Relaxed structures from a DFT study of BHOC(CH3)(CHC(CH3)(O)) adsorbed on Co(0001)

They can include metastable forms and reference structures, such as a clean host or a free molecule. Learned potentials proposed many of the starting structures, and made any amorphous part.

A slab (BC5Co64H8O2, net moment 101.9 μB), relaxed in rev-vdW-DF2 with the first 32 atoms held:
80
Lattice="9.913 0 0 -4.9565 8.5849 0 0 0 22.5" pbc="T T F"
Co 0 1.431 6
Co 2.478 1.431 6
Co 4.957 1.431 6
Co 7.435 1.431 6
Co -1.239 3.577 6
Co 1.239 3.577 6
Co 3.717 3.577 6
Co 6.196 3.577 6
Co -2.478 5.723 6
Co 0 5.723 6
Co 2.478 5.723 6
Co 4.957 5.723 6
Co -3.717 7.87 6
Co -1.239 7.87 6
Co 1.239 7.87 6
Co 3.717 7.87 6
Co 1.239 0.715 8.001
Co 3.717 0.715 8.001
Co 6.196 0.715 8.001
Co 8.674 0.715 8.001
Co 0 2.862 8.001
Co 2.478 2.862 8.001
Co 4.957 2.862 8.001
Co 7.435 2.862 8.001
Co -1.239 5.008 8.001
Co 1.239 5.008 8.001
Co 3.717 5.008 8.001
Co 6.196 5.008 8.001
Co -2.478 7.154 8.001
Co 0 7.154 8.001
Co 2.478 7.154 8.001
Co 4.957 7.154 8.001
Co 0.005 1.416 10.008
Co 2.474 1.443 10.048
Co 4.955 1.424 10.026
Co 7.437 1.429 10.023
Co -1.251 3.61 10.034
Co 1.252 3.58 10.037
Co 3.706 3.562 10.041
Co 6.188 3.575 10.028
Co -2.459 5.717 10.046
Co -0.014 5.714 10.048
Co 2.496 5.731 10.022
Co 4.969 5.724 10.025
Co -3.714 7.869 10.038
Co -1.233 7.872 10.023
Co 3.71 7.863 10.034
Co 1.233 7.848 10.064
Co -0.042 2.829 11.921
Co 3.784 4.985 11.944
Co 1.218 0.707 11.974
Co 3.71 0.727 11.956
Co 6.193 0.725 11.954
Co 8.668 0.713 11.955
Co 4.964 2.849 11.966
Co 7.43 2.854 11.956
Co 1.301 5.048 11.964
Co 6.211 4.995 11.962
Co 2.496 7.148 12.048
Co -2.492 7.152 11.963
Co -0.06 7.17 12.045
Co 4.962 7.15 11.968
Co 2.478 2.849 12.11
Co -1.22 4.972 12.172
B 1.167 3.544 13.414
O 1.686 6.255 13.637
H 2.321 2.99 13.767
C -0.707 6.122 13.977
C 0.533 6.89 13.971
C -0.829 4.672 14.129
H -1.561 6.676 14.386
O 0.355 3.935 14.455
H 6.436 0.143 14.585
H 7.757 3.097 14.77
H 7.029 4.727 14.812
C 0.677 8.052 14.919
H 4.697 0.036 14.999
C -1.96 4.158 14.986
H 0.947 7.67 15.92
H -1.676 4.243 16.052

A slab (BC5Co64H8O2, net moment 102 μB), relaxed in rev-vdW-DF2 with the first 32 atoms held:
80
Lattice="9.913 0 0 -4.9565 8.5849 0 0 0 22.5" pbc="T T F"
Co 0 1.431 6
Co 2.478 1.431 6
Co 4.957 1.431 6
Co 7.435 1.431 6
Co -1.239 3.577 6
Co 1.239 3.577 6
Co 3.717 3.577 6
Co 6.196 3.577 6
Co -2.478 5.723 6
Co 0 5.723 6
Co 2.478 5.723 6
Co 4.957 5.723 6
Co -3.717 7.87 6
Co -1.239 7.87 6
Co 1.239 7.87 6
Co 3.717 7.87 6
Co 1.239 0.715 8.001
Co 3.717 0.715 8.001
Co 6.196 0.715 8.001
Co 8.674 0.715 8.001
Co 0 2.862 8.001
Co 2.478 2.862 8.001
Co 4.957 2.862 8.001
Co 7.435 2.862 8.001
Co -1.239 5.008 8.001
Co 1.239 5.008 8.001
Co 3.717 5.008 8.001
Co 6.196 5.008 8.001
Co -2.478 7.154 8.001
Co 0 7.154 8.001
Co 2.478 7.154 8.001
Co 4.957 7.154 8.001
Co -0.001 1.444 10.021
Co 2.488 1.433 10.027
Co 4.973 1.429 10.043
Co 7.449 1.403 10.038
Co 3.705 3.58 10.024
Co 6.194 3.591 10.044
Co -2.493 5.721 10.042
Co 0.018 5.731 9.995
Co 2.483 5.72 10.032
Co -3.714 7.873 10.031
Co -1.237 7.867 10.026
Co 1.242 7.878 10.042
Co 3.723 7.872 10.039
Co -1.228 3.549 10.054
Co 1.212 3.565 10.055
Co 4.971 5.714 10.052
Co 4.886 2.884 11.947
Co -1.22 5.027 11.913
Co 1.253 0.72 11.951
Co 3.711 0.71 11.961
Co 6.167 0.721 12.05
Co 7.375 2.849 11.967
Co 2.461 2.866 11.962
Co 1.227 5.02 11.955
Co 3.705 5.015 11.973
Co 2.488 7.144 11.958
Co 4.973 7.15 11.963
Co -2.463 7.171 11.975
Co 0.002 7.157 11.953
Co 8.738 0.686 12.058
Co 6.195 5.021 12.12
Co -0.014 2.885 12.172
B -2.413 4.333 13.443
O 6.962 1.655 13.618
H 6.355 4.886 13.797
C 8.109 1 13.952
C -0.551 1.754 13.974
C -0.41 3.2 14.131
H 0.289 1.185 14.391
O -1.582 3.95 14.468
H 2.17 7.772 14.591
H 1.647 3.119 14.802
H 0.941 4.759 14.763
C 2.982 8.44 14.919
C 0.732 3.7 14.982
H 3.909 7.858 15.016
H 7.668 0.261 15.911
H 0.454 3.621 16.049

A slab (BC5Co64H8O2, net moment 102.1 μB), relaxed in rev-vdW-DF2 with the first 32 atoms held:
80
Lattice="9.913 0 0 -4.9565 8.5849 0 0 0 22.5" pbc="T T F"
Co 0 1.431 6
Co 2.478 1.431 6
Co 4.957 1.431 6
Co 7.435 1.431 6
Co -1.239 3.577 6
Co 1.239 3.577 6
Co 3.717 3.577 6
Co 6.196 3.577 6
Co -2.478 5.723 6
Co 0 5.723 6
Co 2.478 5.723 6
Co 4.957 5.723 6
Co -3.717 7.87 6
Co -1.239 7.87 6
Co 1.239 7.87 6
Co 3.717 7.87 6
Co 1.239 0.715 8.001
Co 3.717 0.715 8.001
Co 6.196 0.715 8.001
Co 8.674 0.715 8.001
Co 0 2.862 8.001
Co 2.478 2.862 8.001
Co 4.957 2.862 8.001
Co 7.435 2.862 8.001
Co -1.239 5.008 8.001
Co 1.239 5.008 8.001
Co 3.717 5.008 8.001
Co 6.196 5.008 8.001
Co -2.478 7.154 8.001
Co 0 7.154 8.001
Co 2.478 7.154 8.001
Co 4.957 7.154 8.001
Co 0.001 1.434 10.027
Co 2.489 1.445 10.02
Co 4.952 1.403 10.04
Co 7.428 1.427 10.042
Co -1.218 3.581 10.024
Co 6.204 3.59 10.045
Co -2.486 5.713 10.05
Co 0.003 5.72 10.03
Co 2.471 5.731 9.997
Co 4.98 5.72 10.043
Co -3.712 7.873 10.031
Co -1.236 7.873 10.038
Co 1.247 7.878 10.043
Co 3.725 7.865 10.026
Co 3.714 3.55 10.056
Co 1.275 3.565 10.057
Co 1.231 0.72 11.949
Co 7.511 2.881 11.946
Co 3.703 5.025 11.917
Co 8.686 0.709 11.96
Co 5.016 2.849 11.968
Co 0.023 2.865 11.963
Co -1.222 5.015 11.972
Co 1.254 5.021 11.954
Co -2.49 7.148 11.961
Co -0.002 7.145 11.955
Co 2.484 7.156 11.956
Co 4.948 7.17 11.975
Co 3.658 0.685 12.056
Co 6.232 0.718 12.055
Co 6.202 5.02 12.12
Co 2.496 2.883 12.174
B 4.907 4.335 13.45
O 5.434 1.651 13.614
H 6.047 4.887 13.805
C 4.286 0.999 13.952
C 3.036 1.755 13.979
C 2.899 3.202 14.13
H 2.196 1.189 14.4
O 4.072 3.95 14.471
H 0.308 7.765 14.581
H 0.84 3.125 14.794
H 1.547 4.765 14.753
C -0.501 8.434 14.913
C 1.755 3.706 14.975
H -1.429 7.854 15.008
H 4.729 0.249 15.907
H 2.029 3.63 16.043

A slab (BC5Co64H8O2, net moment 101.7 μB), relaxed in rev-vdW-DF2 with the first 32 atoms held:
80
Lattice="9.913 0 0 -4.9565 8.5849 0 0 0 22.5" pbc="T T F"
Co 0 1.431 6
Co 2.478 1.431 6
Co 4.957 1.431 6
Co 7.435 1.431 6
Co -1.239 3.577 6
Co 1.239 3.577 6
Co 3.717 3.577 6
Co 6.196 3.577 6
Co -2.478 5.723 6
Co 0 5.723 6
Co 2.478 5.723 6
Co 4.957 5.723 6
Co -3.717 7.87 6
Co -1.239 7.87 6
Co 1.239 7.87 6
Co 3.717 7.87 6
Co 1.239 0.715 8.001
Co 3.717 0.715 8.001
Co 6.196 0.715 8.001
Co 8.674 0.715 8.001
Co 0 2.862 8.001
Co 2.478 2.862 8.001
Co 4.957 2.862 8.001
Co 7.435 2.862 8.001
Co -1.239 5.008 8.001
Co 1.239 5.008 8.001
Co 3.717 5.008 8.001
Co 6.196 5.008 8.001
Co -2.478 7.154 8.001
Co 0 7.154 8.001
Co 2.478 7.154 8.001
Co 4.957 7.154 8.001
Co 2.473 1.442 10.033
Co 4.96 1.434 10.019
Co 7.448 1.423 10.034
Co -1.232 3.571 10.027
Co 6.192 3.588 10.002
Co -2.482 5.723 10.025
Co 0.001 5.722 10.03
Co 2.477 5.714 10.023
Co 4.95 5.714 10.028
Co -3.722 7.881 10.036
Co -1.238 7.869 10.028
Co 1.24 7.867 10.028
Co 3.717 7.876 10.038
Co 0.013 1.417 10.075
Co 1.249 3.558 10.069
Co 3.697 3.559 10.062
Co 3.731 0.705 11.947
Co 7.397 2.893 11.928
Co 6.196 0.691 11.951
Co 8.634 0.715 12.042
Co 5.019 2.845 11.995
Co -0.064 2.89 12.009
Co -1.247 5.024 11.953
Co 1.232 5.014 11.961
Co 3.71 5.021 11.999
Co 6.198 5.036 11.967
Co -2.469 7.143 11.957
Co 2.484 7.141 11.958
Co 4.958 7.133 11.95
Co 0.006 7.154 11.969
Co 1.297 0.661 12.077
Co 2.423 2.865 12.206
B 3.99 3.457 13.444
H 5.331 2.901 13.514
O -0.476 1.661 13.612
C 0.63 0.937 13.966
C 1.91 1.625 14.024
C 2.091 3.063 14.191
H 2.734 1.021 14.423
H 4.51 7.734 14.534
H 0.054 3.709 14.619
H 1.278 5.018 14.599
O 3.412 3.386 14.688
C 1.091 3.964 14.865
C -4.579 8.367 14.901
H -3.68 7.747 15.019
H 0.089 0.178 15.892
H 1.237 3.866 15.957

A slab (BC5Co64H8O2, net moment 102 μB), relaxed in rev-vdW-DF2 with the first 32 atoms held:
80
Lattice="9.913 0 0 -4.9565 8.5849 0 0 0 22.5" pbc="T T F"
Co 0 1.431 6
Co 2.478 1.431 6
Co 4.957 1.431 6
Co 7.435 1.431 6
Co -1.239 3.577 6
Co 1.239 3.577 6
Co 3.717 3.577 6
Co 6.196 3.577 6
Co -2.478 5.723 6
Co 0 5.723 6
Co 2.478 5.723 6
Co 4.957 5.723 6
Co -3.717 7.87 6
Co -1.239 7.87 6
Co 1.239 7.87 6
Co 3.717 7.87 6
Co 1.239 0.715 8.001
Co 3.717 0.715 8.001
Co 6.196 0.715 8.001
Co 8.674 0.715 8.001
Co 0 2.862 8.001
Co 2.478 2.862 8.001
Co 4.957 2.862 8.001
Co 7.435 2.862 8.001
Co -1.239 5.008 8.001
Co 1.239 5.008 8.001
Co 3.717 5.008 8.001
Co 6.196 5.008 8.001
Co -2.478 7.154 8.001
Co 0 7.154 8.001
Co 2.478 7.154 8.001
Co 4.957 7.154 8.001
Co 2.49 1.425 10.036
Co -0.014 1.453 10.027
Co 1.208 3.572 10.024
Co 3.727 3.578 10.009
Co 6.21 3.561 10.05
Co -2.471 5.719 10.033
Co -0.001 5.731 10.024
Co 2.478 5.719 10.022
Co 4.961 5.712 10.02
Co -3.704 7.852 10.005
Co -1.236 7.884 10.047
Co 1.245 7.883 10.046
Co 3.721 7.877 10.024
Co 4.96 1.417 10.062
Co 7.445 1.426 10.083
Co -1.239 3.56 10.056
Co 1.212 0.661 11.929
Co 2.475 2.928 11.927
Co 2.486 7.13 11.95
Co 4.98 7.11 11.939
Co 6.189 0.753 12.042
Co 4.918 2.905 11.953
Co -1.222 5.004 11.961
Co 1.224 5.02 11.954
Co 3.715 5.019 11.96
Co 6.203 5.011 11.966
Co -2.471 7.136 11.969
Co 0.01 7.171 11.96
Co 8.741 0.618 12.076
Co 3.704 0.725 12.101
Co 0.053 2.844 12.096
Co 7.445 2.904 12.059
B 2.439 1.454 13.409
O 7.104 1.79 13.666
H 3.583 0.882 13.767
C 8.022 0.857 14.021
C -0.473 1.083 14.006
C 0.288 2.354 14.046
H 0.084 0.243 14.439
O 1.673 2.018 14.401
H 1.542 7.992 14.543
H -1.244 3.663 14.824
H 0.405 4.348 14.881
H 3.212 7.482 14.943
C 2.524 8.338 14.898
C -0.186 3.429 15.001
H 7.352 0.151 15.921
H -0.068 3.068 16.04
